Relaxed crystal structures

Lu2ZnSe4 (Fd-3m), relaxed in r2SCAN+rVV10:
{"group": "Fd-3m", "origin": 2, "cell": {"a": 11.231}, "sites": [["Lu", "16c", 0, 0, 0], ["Zn", "8b", 0.375, 0.375, 0.375], ["Se", "32e", 0.2478, 0.2478, 0.2478]]}

ZnCr2Se4 (Fd-3m), relaxed in r2SCAN+rVV10:
{"group": "Fd-3m", "origin": 2, "cell": {"a": 10.49}, "sites": [["Cr", "16c", 0, 0, 0], ["Zn", "8b", 0.375, 0.375, 0.375], ["Se", "32e", 0.2408, 0.2408, 0.2408]]}
